Relaxed structures from a DFT study of an adatom of Mo on free-standing monolayer MoS2 (2H) under 2% biaxial tension

They can include metastable forms and reference structures, such as a clean host or a free molecule. Learned potentials proposed many of the starting structures, and made any amorphous part.

A slab (Mo37S72, charge +2, net moment 4 μB), relaxed in r2SCAN+rVV10:
109
Lattice="19.4144 0 0 -9.7072 16.8134 0 0 0 19" pbc="T T F"
S 6.473 1.873 7.229
S 9.707 1.872 7.217
S 12.942 1.873 7.23
S -1.623 4.666 7.243
S 1.624 4.666 7.243
S 4.859 4.668 7.229
S 8.092 4.671 7.218
S 11.323 4.671 7.218
S 14.556 4.667 7.23
S -3.24 7.47 7.218
S 0 7.467 7.219
S 3.24 7.471 7.217
S 6.476 7.47 7.217
S 9.707 7.47 7.218
S 12.939 7.469 7.217
S -4.857 10.272 7.218
S -1.62 10.273 7.212
S 1.619 10.273 7.212
S 4.856 10.271 7.218
S 8.094 10.271 7.23
S 11.321 10.271 7.23
S -6.477 13.073 7.243
S -3.24 13.079 7.219
S 0 13.078 7.212
S 3.239 13.078 7.22
S 6.477 13.073 7.244
S -4.853 15.885 7.243
S -1.617 15.883 7.218
S 1.617 15.882 7.218
S 4.853 15.885 7.244
S 0 1.859 7.311
S 3.239 1.869 7.258
S 16.176 1.869 7.259
S 9.707 13.073 7.259
S -8.096 15.883 7.311
S 8.096 15.883 7.312
Mo 0 11.208 8.747
Mo 3.266 0.007 8.804
Mo 6.485 0.003 8.766
Mo 9.707 0.003 8.754
Mo 12.929 0.003 8.766
Mo 16.148 0.006 8.805
Mo 1.639 2.824 8.804
Mo 4.865 2.808 8.779
Mo 8.094 2.806 8.759
Mo 11.32 2.806 8.759
Mo 14.55 2.808 8.78
Mo 17.777 2.824 8.805
Mo 0 5.611 8.77
Mo 3.246 5.613 8.765
Mo 6.478 5.606 8.758
Mo 9.707 5.604 8.756
Mo 12.937 5.606 8.759
Mo 16.169 5.613 8.766
Mo -1.619 8.408 8.752
Mo 1.62 8.407 8.752
Mo 4.857 8.404 8.754
Mo 8.091 8.399 8.759
Mo 11.324 8.399 8.759
Mo 14.558 8.404 8.754
Mo -3.235 11.206 8.752
Mo 3.235 11.206 8.752
Mo 6.468 11.194 8.766
Mo 9.707 11.195 8.78
Mo 12.946 11.195 8.766
Mo -4.847 14.007 8.771
Mo -1.616 14.011 8.752
Mo 1.615 14.011 8.752
Mo 4.847 14.006 8.771
Mo 8.08 13.98 8.805
Mo 11.335 13.982 8.806
Mo 0 -0.001 8.869
S 3.267 1.885 10.329
S 6.492 1.872 10.304
S 9.707 1.869 10.295
S 12.922 1.872 10.304
S 16.149 1.885 10.33
S -1.633 4.712 10.314
S 1.634 4.712 10.314
S 4.868 4.686 10.304
S 8.095 4.673 10.295
S 11.32 4.673 10.296
S 14.547 4.686 10.304
S -3.24 7.485 10.294
S 0 7.487 10.295
S 3.24 7.484 10.294
S 6.473 7.471 10.294
S 9.707 7.466 10.295
S 12.942 7.471 10.295
S -4.844 10.264 10.294
S -1.616 10.275 10.287
S 1.615 10.275 10.287
S 4.844 10.264 10.294
S 8.083 10.254 10.304
S 11.332 10.254 10.304
S -6.442 13.041 10.314
S 6.442 13.04 10.314
S 9.707 13.042 10.33
S -3.223 13.069 10.295
S 0 13.073 10.287
S 3.222 13.068 10.295
S -4.809 15.871 10.314
S -1.605 15.876 10.294
S 1.604 15.876 10.294
S 4.808 15.871 10.314
S 0.001 1.964 10.363
S -8.005 15.832 10.362
S 8.006 15.83 10.361
Mo 0 -0.001 11.788

A slab (Mo37S72, charge +2), relaxed in r2SCAN+rVV10:
109
Lattice="19.4144 0 0 -9.7072 16.8134 0 0 0 19" pbc="T T F"
S 0 1.905 7.297
S 3.247 1.874 7.306
S 6.476 1.872 7.303
S 9.708 1.871 7.297
S 12.94 1.872 7.304
S 16.168 1.874 7.307
S -1.624 4.679 7.311
S 1.625 4.679 7.31
S 4.86 4.671 7.302
S 8.092 4.671 7.295
S 11.324 4.671 7.296
S 14.555 4.671 7.304
S -3.239 7.473 7.3
S 0 7.471 7.303
S 3.24 7.474 7.299
S 6.475 7.471 7.296
S 9.708 7.47 7.295
S 12.94 7.47 7.297
S -4.854 10.27 7.3
S -1.618 10.274 7.299
S 1.619 10.274 7.299
S 4.855 10.271 7.3
S 8.092 10.269 7.303
S 11.324 10.269 7.304
S -6.466 13.066 7.311
S -3.236 13.077 7.303
S 0.001 13.078 7.299
S 3.237 13.078 7.304
S 6.467 13.067 7.311
S 9.708 13.064 7.307
S -8.056 15.86 7.297
S -4.842 15.88 7.31
S -1.614 15.881 7.3
S 1.616 15.881 7.3
S 4.843 15.88 7.312
S 8.057 15.86 7.297
Mo 0.001 0 8.772
Mo 6.483 0.004 8.842
Mo 9.708 0.004 8.837
Mo 12.933 0.004 8.843
Mo 4.864 2.807 8.847
Mo 8.094 2.806 8.836
Mo 11.321 2.806 8.837
Mo 14.552 2.807 8.849
Mo 0.001 5.608 8.846
Mo 3.245 5.612 8.841
Mo 6.478 5.606 8.836
Mo 9.708 5.604 8.834
Mo 12.937 5.605 8.837
Mo 16.17 5.611 8.842
Mo -1.62 8.407 8.838
Mo 1.62 8.407 8.838
Mo 4.858 8.404 8.836
Mo 8.091 8.4 8.836
Mo 11.324 8.4 8.837
Mo 14.558 8.404 8.837
Mo -3.236 11.206 8.838
Mo 0 11.209 8.836
Mo 3.237 11.207 8.838
Mo 6.47 11.197 8.842
Mo 9.708 11.198 8.848
Mo 12.945 11.197 8.842
Mo -4.849 14.009 8.846
Mo -1.616 14.012 8.838
Mo 1.617 14.012 8.838
Mo 4.851 14.009 8.847
Mo 3.258 0.015 8.855
Mo 16.158 0.015 8.856
Mo 1.642 2.813 8.855
Mo 17.773 2.813 8.856
Mo 8.092 13.985 8.856
Mo 11.323 13.984 8.855
S 0.001 1.846 10.337
S -8.107 15.89 10.337
S 8.109 15.89 10.338
S 3.258 1.88 10.389
S 6.487 1.873 10.378
S 9.707 1.872 10.375
S 12.928 1.873 10.38
S 16.158 1.88 10.391
S -1.629 4.691 10.381
S 1.631 4.691 10.38
S 4.866 4.68 10.378
S 8.094 4.673 10.374
S 11.32 4.673 10.375
S 14.549 4.68 10.38
S -3.24 7.479 10.377
S 0.001 7.48 10.378
S 3.241 7.479 10.376
S 6.475 7.47 10.374
S 9.707 7.467 10.374
S 12.94 7.47 10.375
S -4.849 10.267 10.377
S -1.617 10.275 10.375
S 1.618 10.275 10.374
S 4.85 10.267 10.377
S 8.087 10.258 10.379
S 11.328 10.258 10.379
S -6.459 13.055 10.381
S -3.229 13.073 10.378
S 0 13.076 10.375
S 3.23 13.073 10.379
S 6.46 13.055 10.381
S 9.708 13.052 10.391
S -4.829 15.879 10.381
S -1.609 15.879 10.377
S 1.61 15.879 10.377
S 4.83 15.879 10.382
Mo 0.001 0 11.705

A slab (Mo37S72, charge +2, net moment 2 μB), relaxed in r2SCAN+rVV10:
109
Lattice="19.4144 0 0 -9.7072 16.8134 0 0 0 19" pbc="T T F"
S 6.473 1.875 7.242
S 9.705 1.872 7.229
S 12.938 1.873 7.235
S 16.165 1.877 7.24
S 4.857 4.67 7.248
S 8.089 4.674 7.233
S 11.321 4.674 7.228
S 14.554 4.673 7.236
S -3.236 7.47 7.234
S 0.003 7.459 7.245
S 3.239 7.467 7.243
S 6.474 7.472 7.238
S 9.705 7.473 7.234
S 12.939 7.473 7.231
S -4.855 10.271 7.233
S -1.616 10.271 7.233
S 1.624 10.271 7.237
S 4.86 10.274 7.243
S 8.092 10.273 7.249
S 11.32 10.272 7.244
S -3.24 13.079 7.236
S 0.004 13.077 7.232
S 3.248 13.08 7.244
S -1.615 15.882 7.231
S 1.619 15.881 7.232
S 0.003 1.87 7.283
S 3.241 1.876 7.26
S -1.621 4.663 7.254
S 1.623 4.656 7.267
S -6.48 13.071 7.253
S 6.487 13.079 7.267
S 9.704 13.07 7.264
S -8.077 15.872 7.274
S -4.852 15.889 7.251
S 4.857 15.886 7.252
S 8.089 15.875 7.282
Mo 3.259 0.023 8.805
Mo 6.485 0.005 8.778
Mo 9.709 0.004 8.768
Mo 12.934 0.007 8.776
Mo 16.164 0.038 8.797
Mo 1.642 2.796 8.824
Mo 4.866 2.809 8.794
Mo 8.094 2.807 8.772
Mo 11.319 2.808 8.768
Mo 14.545 2.811 8.783
Mo 17.758 2.794 8.799
Mo 0 5.597 8.792
Mo 3.244 5.606 8.79
Mo 6.478 5.606 8.778
Mo 9.707 5.605 8.77
Mo 12.935 5.607 8.769
Mo 16.169 5.608 8.777
Mo -1.619 8.403 8.773
Mo 1.621 8.403 8.778
Mo 4.858 8.404 8.779
Mo 8.091 8.401 8.779
Mo 11.324 8.401 8.774
Mo 14.559 8.403 8.77
Mo -3.235 11.206 8.769
Mo 0.002 11.208 8.77
Mo 3.239 11.208 8.778
Mo 6.474 11.201 8.79
Mo 9.708 11.196 8.797
Mo 12.946 11.196 8.78
Mo -4.853 14.011 8.781
Mo -1.615 14.013 8.768
Mo 1.62 14.014 8.772
Mo 4.859 14.015 8.791
Mo 8.104 13.993 8.825
Mo 11.319 13.982 8.809
Mo -9.701 16.809 8.781
S 3.271 1.881 10.346
S 6.494 1.872 10.318
S 9.709 1.871 10.307
S 12.923 1.876 10.313
S 16.14 1.889 10.337
S -1.638 4.682 10.32
S 1.63 4.688 10.334
S 4.87 4.682 10.325
S 8.097 4.672 10.312
S 11.32 4.673 10.308
S 14.544 4.683 10.313
S -3.24 7.477 10.311
S -0.002 7.476 10.317
S 3.24 7.479 10.319
S 6.475 7.47 10.316
S 9.709 7.465 10.313
S 12.942 7.47 10.309
S -4.846 10.265 10.31
S -1.617 10.274 10.307
S 1.617 10.275 10.311
S 4.849 10.268 10.319
S 8.087 10.255 10.326
S 11.333 10.254 10.321
S -6.452 13.05 10.321
S 9.713 13.042 10.348
S -3.228 13.073 10.309
S 0.001 13.077 10.306
S 3.231 13.077 10.316
S 6.46 13.057 10.334
S -8.054 15.863 10.333
S -4.82 15.878 10.319
S -1.605 15.878 10.308
S 1.611 15.881 10.309
S 4.831 15.891 10.318
S -0.023 1.884 10.37
S 8.062 15.894 10.361
Mo 19.41 -0.001 11.772

A slab (Mo37S72, net moment 4 μB), relaxed in r2SCAN+rVV10:
109
Lattice="19.4144 0 0 -9.7072 16.8134 0 0 0 19" pbc="T T F"
S 3.247 1.874 7.337
S 6.482 1.871 7.326
S 9.718 1.871 7.331
S 1.621 4.683 7.334
S 4.862 4.677 7.327
S 8.1 4.676 7.33
S 11.333 4.672 7.344
S -3.241 7.468 7.347
S -0.007 7.47 7.336
S 3.236 7.479 7.324
S 6.48 7.479 7.332
S 9.714 7.478 7.344
S -4.86 10.271 7.347
S -1.624 10.27 7.333
S 1.614 10.274 7.328
S 4.853 10.277 7.334
S -3.241 13.071 7.335
S -0.002 13.073 7.327
S 3.239 13.078 7.343
S -4.84 15.874 7.334
S -1.611 15.876 7.324
S 1.62 15.877 7.334
S 16.179 1.842 7.411
S -0.006 1.892 7.388
S 12.955 1.87 7.358
S -1.629 4.661 7.363
S 14.564 4.659 7.365
S 12.943 7.472 7.351
S 8.098 10.283 7.359
S 11.317 10.283 7.365
S -6.484 13.071 7.363
S 6.481 13.089 7.387
S 9.684 13.089 7.412
S -8.071 15.861 7.388
S 4.869 15.88 7.387
S 8.118 15.895 7.513
Mo 0.084 0.047 8.916
Mo 3.282 0.011 8.882
Mo 6.488 0 8.864
Mo 9.706 -0.001 8.864
Mo 1.651 2.836 8.882
Mo 4.87 2.811 8.866
Mo 8.097 2.805 8.864
Mo 11.325 2.804 8.88
Mo 14.555 2.802 8.918
Mo 17.778 2.82 8.924
Mo -3.237 5.612 8.895
Mo 0.002 5.612 8.881
Mo 3.244 5.617 8.864
Mo 6.479 5.609 8.864
Mo 9.711 5.606 8.875
Mo 12.943 5.605 8.889
Mo -4.853 8.406 8.885
Mo -1.62 8.408 8.875
Mo 1.616 8.408 8.864
Mo 4.852 8.405 8.865
Mo 8.091 8.405 8.88
Mo 11.326 8.405 8.889
Mo -6.465 11.202 8.895
Mo -3.235 11.206 8.875
Mo -0.004 11.206 8.865
Mo 3.227 11.203 8.87
Mo 6.459 11.191 8.89
Mo 9.704 11.203 8.919
Mo -4.846 14.008 8.881
Mo -1.617 14.008 8.864
Mo 1.609 14.005 8.87
Mo 4.833 13.998 8.909
Mo 11.332 13.984 8.924
Mo 3.215 16.81 8.889
Mo 8.064 13.979 8.983
Mo 6.431 16.806 8.982
S 3.269 1.886 10.409
S 6.486 1.872 10.399
S 9.703 1.866 10.404
S 12.921 1.866 10.431
S -1.617 4.704 10.436
S 1.639 4.702 10.412
S 4.865 4.68 10.399
S 8.091 4.67 10.403
S 11.32 4.671 10.417
S 14.554 4.683 10.436
S -3.233 7.484 10.423
S 0.004 7.482 10.409
S 3.237 7.479 10.401
S 6.468 7.469 10.405
S 9.705 7.467 10.417
S 12.944 7.472 10.424
S -4.842 10.27 10.423
S -1.615 10.276 10.409
S 1.61 10.27 10.403
S 4.834 10.257 10.411
S 8.077 10.255 10.432
S 11.334 10.262 10.436
S -6.441 13.061 10.436
S -3.225 13.075 10.409
S -0.007 13.071 10.403
S 3.205 13.059 10.42
S -4.815 15.881 10.412
S -1.611 15.877 10.4
S 1.593 15.871 10.411
S 0.034 1.949 10.475
S 16.163 1.889 10.477
S 6.415 13.011 10.457
S 9.718 13.052 10.478
S -8.001 15.867 10.474
S 4.768 15.863 10.456
S 7.727 15.671 10.779
Mo 9.533 16.71 11.676

A slab (Mo37S72, net moment 4 μB), relaxed in r2SCAN+rVV10:
109
Lattice="19.4144 0 0 -9.7072 16.8134 0 0 0 19" pbc="T T F"
S 9.708 1.87 7.249
S 8.09 4.67 7.248
S 11.325 4.67 7.248
S -3.236 7.473 7.247
S 3.236 7.473 7.248
S 6.474 7.471 7.248
S 9.708 7.472 7.248
S 12.941 7.471 7.248
S -4.853 10.274 7.248
S -1.618 10.274 7.244
S 1.619 10.274 7.244
S 4.853 10.274 7.248
S 0 13.077 7.244
S -1.617 15.879 7.249
S 1.617 15.879 7.249
S 3.242 1.871 7.284
S 6.473 1.869 7.26
S 12.943 1.869 7.26
S 16.174 1.87 7.284
S -1.622 4.664 7.273
S 1.623 4.665 7.273
S 4.855 4.67 7.26
S 14.56 4.669 7.26
S 0 7.468 7.253
S 8.091 10.274 7.26
S 11.325 10.274 7.26
S -6.478 13.076 7.274
S -3.239 13.079 7.254
S 3.24 13.079 7.254
S 6.478 13.075 7.274
S 9.708 13.071 7.285
S -4.856 15.885 7.274
S 4.856 15.885 7.274
S 0.001 1.843 7.364
S -8.11 15.891 7.364
S 8.11 15.89 7.364
Mo 3.278 0.024 8.833
Mo 9.708 0 8.783
Mo 16.138 0.023 8.833
Mo 1.661 2.826 8.832
Mo 4.866 2.808 8.807
Mo 8.095 2.805 8.787
Mo 11.321 2.805 8.787
Mo 14.55 2.808 8.807
Mo 17.756 2.826 8.833
Mo -3.241 5.617 8.794
Mo 0 5.611 8.802
Mo 3.241 5.618 8.794
Mo 6.477 5.607 8.786
Mo 9.708 5.604 8.783
Mo 12.938 5.607 8.786
Mo -4.854 8.406 8.782
Mo -1.618 8.41 8.782
Mo 1.619 8.41 8.782
Mo 4.854 8.406 8.783
Mo 8.09 8.401 8.787
Mo 11.325 8.4 8.786
Mo -6.462 11.197 8.795
Mo -3.232 11.206 8.783
Mo 0 11.209 8.779
Mo 3.233 11.206 8.783
Mo 6.463 11.197 8.795
Mo 9.708 11.195 8.807
Mo -4.847 14.007 8.803
Mo -1.614 14.009 8.783
Mo 1.614 14.009 8.783
Mo 4.847 14.007 8.803
Mo 8.089 13.962 8.833
Mo 11.325 13.963 8.834
Mo -3.221 16.811 8.795
Mo 3.222 16.811 8.795
Mo -0.001 -0.001 8.928
S 6.492 1.87 10.33
S 9.708 1.868 10.321
S 12.923 1.87 10.33
S -1.633 4.709 10.343
S 1.634 4.709 10.343
S 4.866 4.687 10.329
S 8.094 4.673 10.321
S 11.321 4.673 10.321
S 14.55 4.686 10.329
S -3.237 7.485 10.322
S 0 7.487 10.322
S 3.238 7.485 10.322
S 6.472 7.472 10.32
S 9.708 7.467 10.321
S 12.943 7.472 10.32
S -4.843 10.266 10.322
S -1.615 10.276 10.317
S 1.615 10.276 10.317
S 4.844 10.266 10.323
S 8.081 10.256 10.33
S 11.334 10.256 10.329
S -6.445 13.043 10.344
S 6.446 13.043 10.344
S -3.222 13.069 10.323
S 0 13.073 10.318
S 3.223 13.069 10.323
S -4.812 15.873 10.345
S -1.605 15.874 10.323
S 1.606 15.874 10.323
S 4.812 15.873 10.344
S 3.273 1.889 10.363
S 16.144 1.889 10.362
S 0.001 1.999 10.428
S 9.707 13.035 10.363
S -7.975 15.814 10.43
S 7.977 15.814 10.427
Mo 0.001 0 11.756

A slab (Mo37S72, net moment 6 μB), relaxed in r2SCAN+rVV10:
109
Lattice="19.4144 0 0 -9.7072 16.8134 0 0 0 19" pbc="T T F"
S 3.244 1.87 7.219
S 6.474 1.871 7.205
S 9.708 1.871 7.197
S 12.942 1.87 7.205
S 16.174 1.873 7.218
S -1.623 4.668 7.211
S 1.624 4.669 7.211
S 4.857 4.67 7.204
S 8.091 4.67 7.197
S 11.325 4.671 7.197
S 14.557 4.67 7.205
S -3.237 7.473 7.196
S 0 7.469 7.199
S 3.238 7.472 7.195
S 6.475 7.47 7.197
S 9.707 7.471 7.197
S 12.94 7.47 7.197
S -4.854 10.272 7.196
S -1.619 10.274 7.192
S 1.619 10.274 7.192
S 4.854 10.273 7.196
S 8.091 10.271 7.204
S 11.324 10.272 7.205
S -6.474 13.072 7.211
S -3.238 13.079 7.199
S 0 13.078 7.192
S 3.239 13.078 7.198
S 6.476 13.073 7.21
S 9.706 13.07 7.218
S -4.852 15.885 7.211
S -1.616 15.879 7.196
S 1.617 15.88 7.196
S 4.852 15.884 7.211
S 0 1.866 7.261
S -8.091 15.88 7.261
S 8.092 15.879 7.26
Mo 6.482 -0.001 8.738
Mo 9.707 0.001 8.731
Mo 12.932 -0.001 8.738
Mo 4.864 2.808 8.749
Mo 8.094 2.805 8.734
Mo 11.322 2.805 8.734
Mo 14.552 2.807 8.749
Mo -3.241 5.613 8.739
Mo 0 5.608 8.742
Mo 3.242 5.613 8.738
Mo 6.477 5.606 8.734
Mo 9.708 5.604 8.732
Mo 12.938 5.606 8.734
Mo -4.854 8.405 8.731
Mo -1.619 8.409 8.73
Mo 1.619 8.408 8.729
Mo 4.855 8.406 8.73
Mo 8.09 8.401 8.734
Mo 11.324 8.402 8.734
Mo -6.466 11.199 8.738
Mo -3.234 11.206 8.73
Mo 0 11.208 8.726
Mo 3.234 11.206 8.729
Mo 6.467 11.2 8.738
Mo 9.707 11.198 8.748
Mo -4.85 14.01 8.742
Mo -1.615 14.01 8.73
Mo 1.616 14.011 8.729
Mo 4.851 14.008 8.742
Mo 0 -0.001 8.782
Mo 3.265 0.013 8.763
Mo 16.151 0.015 8.76
Mo 1.647 2.819 8.76
Mo 17.771 2.819 8.762
Mo 8.087 13.979 8.762
Mo 11.327 13.978 8.76
S 0.001 1.947 10.329
S 3.261 1.882 10.292
S 6.487 1.87 10.274
S 9.708 1.868 10.268
S 12.929 1.868 10.274
S 16.155 1.882 10.292
S -1.629 4.696 10.281
S 1.63 4.697 10.28
S 4.863 4.683 10.274
S 8.093 4.672 10.269
S 11.322 4.672 10.269
S 14.551 4.683 10.274
S -3.237 7.481 10.268
S 0 7.482 10.266
S 3.238 7.481 10.268
S 6.473 7.472 10.267
S 9.707 7.468 10.268
S 12.942 7.472 10.268
S -4.847 10.268 10.268
S -1.616 10.275 10.263
S 1.617 10.275 10.263
S 4.847 10.269 10.267
S 8.083 10.26 10.274
S 11.331 10.261 10.274
S -6.454 13.053 10.28
S -3.227 13.072 10.267
S 0.001 13.075 10.263
S 3.228 13.071 10.267
S 6.454 13.054 10.281
S 9.708 13.05 10.292
S -8.02 15.839 10.329
S 8.02 15.838 10.329
S -4.825 15.875 10.282
S -1.609 15.875 10.268
S 1.61 15.876 10.268
S 4.825 15.876 10.279
Mo -0.001 0 11.808

A slab (Mo37S72, net moment 2 μB), relaxed in r2SCAN+rVV10:
109
Lattice="19.4144 0 0 -9.7072 16.8134 0 0 0 19" pbc="T T F"
S 0.001 2.14 7.657
S 3.274 1.836 7.844
S 16.141 1.836 7.844
S 6.483 1.885 7.812
S 9.708 1.887 7.801
S 12.932 1.885 7.812
S -1.648 4.714 7.818
S 1.649 4.714 7.818
S 4.87 4.684 7.835
S 8.097 4.699 7.83
S 11.318 4.699 7.83
S 14.546 4.684 7.834
S -3.248 7.482 7.835
S 0.001 7.475 7.825
S 3.249 7.482 7.835
S -1.619 10.259 7.825
S 1.62 10.259 7.825
S -3.229 13.053 7.829
S 0 13.053 7.803
S 3.229 13.053 7.829
S -1.602 15.865 7.788
S 1.602 15.865 7.788
S 6.491 7.496 7.861
S 9.708 7.507 7.874
S 12.924 7.497 7.861
S -4.86 10.267 7.86
S 4.861 10.267 7.86
S 8.121 10.313 7.925
S 11.295 10.313 7.925
S -6.469 13.057 7.927
S 6.47 13.057 7.927
S -7.964 15.78 7.908
S 7.966 15.78 7.908
S -4.819 15.858 7.858
S 4.819 15.858 7.858
S 9.708 13.149 8.062
Mo 0.001 0.144 8.962
Mo 6.529 0.003 9.341
Mo 9.708 0 9.325
Mo 12.886 0.003 9.34
Mo 1.658 2.832 9.326
Mo 8.099 2.815 9.348
Mo 11.316 2.815 9.348
Mo 17.757 2.833 9.326
Mo -1.599 13.999 9.342
Mo 1.6 13.999 9.342
Mo 4.873 2.809 9.366
Mo 14.542 2.809 9.365
Mo 0 5.612 9.356
Mo 3.25 5.621 9.369
Mo 6.482 5.614 9.377
Mo 9.708 5.617 9.381
Mo 12.934 5.614 9.377
Mo 16.165 5.621 9.369
Mo -4.849 8.401 9.39
Mo -1.616 8.4 9.367
Mo 1.617 8.4 9.367
Mo 4.85 8.401 9.39
Mo 8.093 8.418 9.424
Mo 11.322 8.418 9.424
Mo -6.443 11.181 9.435
Mo -3.216 11.193 9.376
Mo 0 11.194 9.355
Mo 3.217 11.193 9.376
Mo 6.444 11.181 9.435
Mo -4.793 13.983 9.405
Mo 4.794 13.983 9.405
Mo -6.376 16.796 9.444
Mo 6.377 16.796 9.443
Mo 9.708 11.233 9.509
Mo -7.97 13.985 9.574
Mo 7.971 13.985 9.574
S 0 1.79 10.755
S 3.256 1.893 10.904
S 6.501 1.873 10.885
S 9.708 1.866 10.873
S 12.915 1.873 10.885
S 16.159 1.893 10.904
S -1.626 4.674 10.883
S 1.627 4.674 10.883
S 4.865 4.674 10.906
S 8.095 4.666 10.906
S 11.321 4.666 10.905
S 14.551 4.674 10.905
S -3.226 7.47 10.916
S 0 7.464 10.902
S 3.227 7.47 10.916
S 6.464 7.464 10.933
S 9.708 7.462 10.947
S 12.951 7.463 10.932
S -4.807 10.245 10.939
S 4.807 10.245 10.939
S -1.6 10.261 10.905
S 1.601 10.261 10.905
S -3.17 13.057 10.915
S 0.001 13.067 10.884
S 3.171 13.058 10.915
S -4.696 15.881 10.916
S -1.579 15.875 10.873
S 1.58 15.875 10.873
S 4.697 15.881 10.915
S 8.068 10.26 10.992
S 11.347 10.26 10.992
S -6.331 12.983 11.001
S 6.332 12.983 11.001
S 9.708 13.124 11.085
Mo 9.708 16.205 11.122
S -7.494 15.649 11.343
S 7.495 15.65 11.343

A slab (Mo37S72, net moment 4 μB), relaxed in r2SCAN+rVV10:
109
Lattice="19.4144 0 0 -9.7072 16.8134 0 0 0 19" pbc="T T F"
S 6.479 1.86 7.33
S 9.71 1.862 7.332
S 4.858 4.672 7.324
S 8.095 4.67 7.322
S 11.331 4.67 7.337
S 3.233 7.482 7.329
S 6.474 7.477 7.322
S 9.713 7.475 7.327
S 12.95 7.475 7.342
S -4.852 10.275 7.349
S -1.62 10.27 7.349
S 1.613 10.276 7.339
S 4.85 10.279 7.332
S 8.092 10.278 7.336
S 11.331 10.279 7.342
S -3.241 13.077 7.349
S -0.001 13.077 7.344
S -1.618 15.874 7.34
S 3.251 1.854 7.352
S 12.944 1.863 7.363
S -1.616 4.625 7.428
S 1.614 4.69 7.351
S 14.568 4.671 7.372
S -3.231 7.456 7.365
S -0.006 7.462 7.358
S -6.483 13.089 7.365
S 3.24 13.084 7.353
S 6.467 13.079 7.362
S 9.712 13.082 7.371
S -8.128 15.903 7.428
S -4.866 15.879 7.358
S 1.627 15.879 7.353
S 4.88 15.894 7.407
S -0.01 1.861 7.475
S 16.196 1.861 7.475
S 8.091 15.895 7.473
Mo 3.251 0.002 8.918
Mo 1.682 2.839 8.88
Mo 4.875 2.806 8.868
Mo 8.093 2.802 8.862
Mo 11.312 2.803 8.878
Mo 14.517 2.822 8.916
Mo -3.239 5.609 8.925
Mo 0.009 5.617 8.918
Mo 3.25 5.62 8.868
Mo 6.478 5.608 8.856
Mo 9.707 5.606 8.863
Mo 12.936 5.614 8.884
Mo -4.853 8.408 8.887
Mo -1.616 8.409 8.893
Mo 1.619 8.411 8.877
Mo 4.856 8.409 8.862
Mo 8.091 8.404 8.862
Mo 11.327 8.407 8.872
Mo -6.47 11.208 8.887
Mo -3.235 11.209 8.885
Mo -0.001 11.209 8.88
Mo 3.233 11.206 8.876
Mo 6.465 11.195 8.877
Mo 9.712 11.196 8.884
Mo -8.088 14.005 8.924
Mo -4.851 14.011 8.893
Mo -1.618 14.01 8.88
Mo 1.613 14.008 8.885
Mo 4.844 14.001 8.912
Mo 8.084 13.96 8.914
Mo -3.231 16.811 8.878
Mo -0.003 16.812 8.877
Mo 3.223 16.809 8.912
Mo 0.006 -0.001 9.015
Mo -1.613 2.81 9.016
Mo 6.444 16.795 9.004
S 3.289 1.891 10.426
S 6.487 1.873 10.405
S 9.694 1.87 10.409
S 12.892 1.875 10.438
S 1.664 4.705 10.426
S 4.872 4.681 10.398
S 8.089 4.673 10.395
S 11.309 4.677 10.41
S 14.527 4.7 10.444
S -3.238 7.492 10.437
S 0.009 7.494 10.432
S 3.248 7.483 10.405
S 6.475 7.47 10.395
S 9.704 7.47 10.401
S 12.934 7.481 10.417
S -4.852 10.275 10.422
S -1.616 10.281 10.422
S 1.618 10.275 10.414
S 4.848 10.261 10.408
S 8.087 10.256 10.409
S 11.328 10.262 10.417
S 6.452 13.028 10.437
S 9.716 13.032 10.443
S -6.456 13.065 10.438
S -3.23 13.075 10.422
S -0.004 13.074 10.418
S 3.218 13.06 10.427
S -4.831 15.876 10.433
S -1.617 15.879 10.414
S 1.595 15.872 10.428
S -1.614 4.716 10.49
S 4.798 15.846 10.479
S -8.051 15.86 10.49
S 16.045 1.903 10.576
S 0.173 1.973 10.602
S 8.049 15.74 10.576
Mo 17.864 0.963 11.678
